Relaxed crystal structures

MnSi62S (R3m), relaxed in r2SCAN:
{"group": "R3m", "cell": {"a": 15.399, "c": 18.889}, "sites": [["Mn", "3a", 0, 0, 0.0096], ["S", "3a", 0, 0, 0.1376], ["Si", "3a", 0, 0, 0.5], ["Si", "3a", 0, 0, 0.6249], ["Si", "9b", 0.8327, 0.1673, 0.1669], ["Si", "9b", 0.1671, 0.8329, 0.3332], ["Si", "9b", 0.0854, 0.9146, 0.1697], ["Si", "9b", 0.9158, 0.0842, 0.3336], ["Si", "9b", 0.9165, 0.0835, 0.8338], ["Si", "9b", 0.0834, 0.9166, 0.6663], ["Si", "18c", 0.2505, 0.0019, -0.002], ["Si", "18c", 0.2509, 0.0009, 0.5001], ["Si", "9b", 0.8326, 0.1674, 0.2918], ["Si", "9b", 0.1669, 0.8331, 0.4579], ["Si", "9b", 0.0833, 0.9167, 0.2938], ["Si", "9b", 0.9165, 0.0835, 0.4584], ["Si", "9b", 0.9169, 0.0831, 0.9579], ["Si", "9b", 0.0828, 0.9172, 0.7912], ["Si", "18c", 0.2504, 0.0021, 0.123], ["Si", "18c", 0.2505, 0.0008, 0.625]]}

GdSi62P (R3m), relaxed in r2SCAN:
{"group": "R3m", "cell": {"a": 15.443, "c": 19.011}, "sites": [["Gd", "3a", 0, 0, 0.0119], ["P", "3a", 0, 0, 0.1523], ["Si", "3a", 0, 0, 0.5], ["Si", "3a", 0, 0, 0.6247], ["Si", "9b", 0.833, 0.167, 0.1668], ["Si", "9b", 0.167, 0.833, 0.3332], ["Si", "9b", 0.0844, 0.9156, 0.1717], ["Si", "9b", 0.9162, 0.0838, 0.3339], ["Si", "9b", 0.9156, 0.0844, 0.8297], ["Si", "9b", 0.0836, 0.9164, 0.6658], ["Si", "18c", 0.2524, 0.0008, -0.001], ["Si", "18c", 0.251, 0.0005, 0.5], ["Si", "9b", 0.833, 0.167, 0.2915], ["Si", "9b", 0.1663, 0.8337, 0.4564], ["Si", "9b", 0.0842, 0.9158, 0.2947], ["Si", "9b", 0.9164, 0.0836, 0.4586], ["Si", "9b", 0.9075, 0.0925, 0.951], ["Si", "9b", 0.0834, 0.9166, 0.7904], ["Si", "18c", 0.2495, 0.0014, 0.124], ["Si", "18c", 0.2508, 0.0018, 0.6249]]}

MnAlSi62 (R3m), relaxed in r2SCAN:
{"group": "R3m", "cell": {"a": 15.452, "c": 18.838}, "sites": [["Mn", "3a", 0, 0, -0.0135], ["Al", "3a", 0, 0, 0.1212], ["Si", "3a", 0, 0, 0.4998], ["Si", "3a", 0, 0, 0.6252], ["Si", "9b", 0.8335, 0.1665, 0.1665], ["Si", "9b", 0.1664, 0.8336, 0.3334], ["Si", "9b", 0.0856, 0.9144, 0.1653], ["Si", "9b", 0.9171, 0.0829, 0.3323], ["Si", "9b", 0.9165, 0.0835, 0.8336], ["Si", "9b", 0.0832, 0.9168, 0.6673], ["Si", "18c", 0.2517, -0.0009, 0.0008], ["Si", "18c", 0.2488, -0.0009, 0.4999], ["Si", "9b", 0.8336, 0.1664, 0.2915], ["Si", "9b", 0.1665, 0.8335, 0.4583], ["Si", "9b", 0.0836, 0.9164, 0.2904], ["Si", "9b", 0.9168, 0.0832, 0.4577], ["Si", "9b", 0.9124, 0.0876, 0.9584], ["Si", "9b", 0.0834, 0.9166, 0.7926], ["Si", "18c", 0.2514, -0.0007, 0.1257], ["Si", "18c", 0.2495, 0.0007, 0.625]]}

MnAlSi62 (R3m), relaxed in r2SCANh:
{"group": "R3m", "cell": {"a": 15.436, "c": 18.825}, "sites": [["Mn", "3a", 0, 0, -0.0117], ["Al", "3a", 0, 0, 0.1239], ["Si", "3a", 0, 0, 0.4998], ["Si", "3a", 0, 0, 0.6252], ["Si", "9b", 0.8335, 0.1665, 0.1665], ["Si", "9b", 0.1665, 0.8335, 0.3334], ["Si", "9b", 0.0858, 0.9142, 0.1658], ["Si", "9b", 0.9171, 0.0829, 0.3325], ["Si", "9b", 0.9164, 0.0836, 0.833], ["Si", "9b", 0.0833, 0.9167, 0.6671], ["Si", "18c", 0.2517, -0.0011, 0.0009], ["Si", "18c", 0.2488, -0.001, 0.4999], ["Si", "9b", 0.8337, 0.1663, 0.2915], ["Si", "9b", 0.1664, 0.8336, 0.4582], ["Si", "9b", 0.0837, 0.9163, 0.2907], ["Si", "9b", 0.9168, 0.0832, 0.4579], ["Si", "9b", 0.9116, 0.0884, 0.9575], ["Si", "9b", 0.0835, 0.9165, 0.7924], ["Si", "18c", 0.2514, -0.0007, 0.1258], ["Si", "18c", 0.2495, 0.0007, 0.625]]}

GdSi62N (R3m), relaxed in r2SCAN:
{"group": "R3m", "cell": {"a": 15.304, "c": 18.987}, "sites": [["Gd", "3a", 0, 0, 0.0307], ["N", "3a", 0, 0, 0.1563], ["Si", "3a", 0, 0, 0.501], ["Si", "3a", 0, 0, 0.6249], ["Si", "9b", 0.8329, 0.1671, 0.1675], ["Si", "9b", 0.1662, 0.8338, 0.3321], ["Si", "9b", 0.071, 0.929, 0.172], ["Si", "9b", 0.9157, 0.0843, 0.3365], ["Si", "9b", 0.916, 0.084, 0.829], ["Si", "9b", 0.0839, 0.9161, 0.6652], ["Si", "18c", 0.2494, 0.0015, -0.0002], ["Si", "18c", 0.2552, 0.0035, 0.5006], ["Si", "9b", 0.8326, 0.1674, 0.2923], ["Si", "9b", 0.1659, 0.8341, 0.456], ["Si", "9b", 0.0821, 0.9179, 0.2947], ["Si", "9b", 0.9157, 0.0843, 0.4605], ["Si", "9b", 0.9131, 0.0869, 0.9511], ["Si", "9b", 0.0836, 0.9164, 0.7893], ["Si", "18c", 0.2417, 0.0018, 0.1249], ["Si", "18c", 0.2519, 0.0009, 0.625]]}

CrSi63 (P-43m), relaxed in r2SCAN:
{"group": "P-43m", "cell": {"a": 10.897}, "sites": [["Cr", "1a", 0, 0, 0], ["Si", "1b", 0.5, 0.5, 0.5], ["Si", "3c", 0, 0.5, 0.5], ["Si", "3d", 0.5, 0, 0], ["Si", "12i", 0.2507, 0.2507, -0.0003], ["Si", "12i", 0.2499, 0.2499, 0.5], ["Si", "4e", 0.1279, 0.1279, 0.1279], ["Si", "4e", 0.625, 0.625, 0.625], ["Si", "12i", 0.125, 0.125, 0.6249], ["Si", "12i", 0.6246, 0.6246, 0.125]]}

CmSi62P (R3m), relaxed in r2SCAN:
{"group": "R3m", "cell": {"a": 15.442, "c": 19.021}, "sites": [["Cm", "3a", 0, 0, 0.0133], ["P", "3a", 0, 0, 0.1544], ["Si", "3a", 0, 0, 0.5], ["Si", "3a", 0, 0, 0.6247], ["Si", "9b", 0.833, 0.167, 0.1669], ["Si", "9b", 0.1671, 0.8329, 0.3335], ["Si", "9b", 0.0846, 0.9154, 0.1719], ["Si", "9b", 0.9162, 0.0838, 0.3339], ["Si", "9b", 0.9156, 0.0844, 0.8296], ["Si", "9b", 0.0836, 0.9164, 0.6658], ["Si", "18c", 0.2524, 0.0009, -0.001], ["Si", "18c", 0.2511, 0.0006, 0.5], ["Si", "9b", 0.833, 0.167, 0.2915], ["Si", "9b", 0.1664, 0.8336, 0.4565], ["Si", "9b", 0.0843, 0.9157, 0.2949], ["Si", "9b", 0.9164, 0.0836, 0.4586], ["Si", "9b", 0.9076, 0.0924, 0.9508], ["Si", "9b", 0.0834, 0.9166, 0.7903], ["Si", "18c", 0.2494, 0.0014, 0.124], ["Si", "18c", 0.2509, 0.0018, 0.6249]]}

EuSi62S (R3m), relaxed in r2SCAN:
{"group": "R3m", "cell": {"a": 15.434, "c": 19.003}, "sites": [["Eu", "3a", 0, 0, 0.0379], ["S", "3a", 0, 0, 0.1792], ["Si", "3a", 0, 0, 0.4998], ["Si", "3a", 0, 0, 0.6245], ["Si", "9b", 0.8327, 0.1673, 0.1671], ["Si", "9b", 0.1679, 0.8321, 0.3347], ["Si", "9b", 0.0884, 0.9116, 0.1727], ["Si", "9b", 0.9158, 0.0842, 0.3336], ["Si", "9b", 0.9163, 0.0837, 0.8315], ["Si", "9b", 0.0836, 0.9164, 0.6657], ["Si", "18c", 0.2512, 0.0021, -0.0023], ["Si", "18c", 0.2509, 0.0007, 0.5003], ["Si", "9b", 0.8326, 0.1674, 0.2917], ["Si", "9b", 0.167, 0.833, 0.458], ["Si", "9b", 0.0851, 0.9149, 0.296], ["Si", "9b", 0.9164, 0.0836, 0.4582], ["Si", "9b", 0.9132, 0.0868, 0.9532], ["Si", "9b", 0.0831, 0.9169, 0.7903], ["Si", "18c", 0.2508, 0.0023, 0.1228], ["Si", "18c", 0.2508, 0.0014, 0.6251]]}
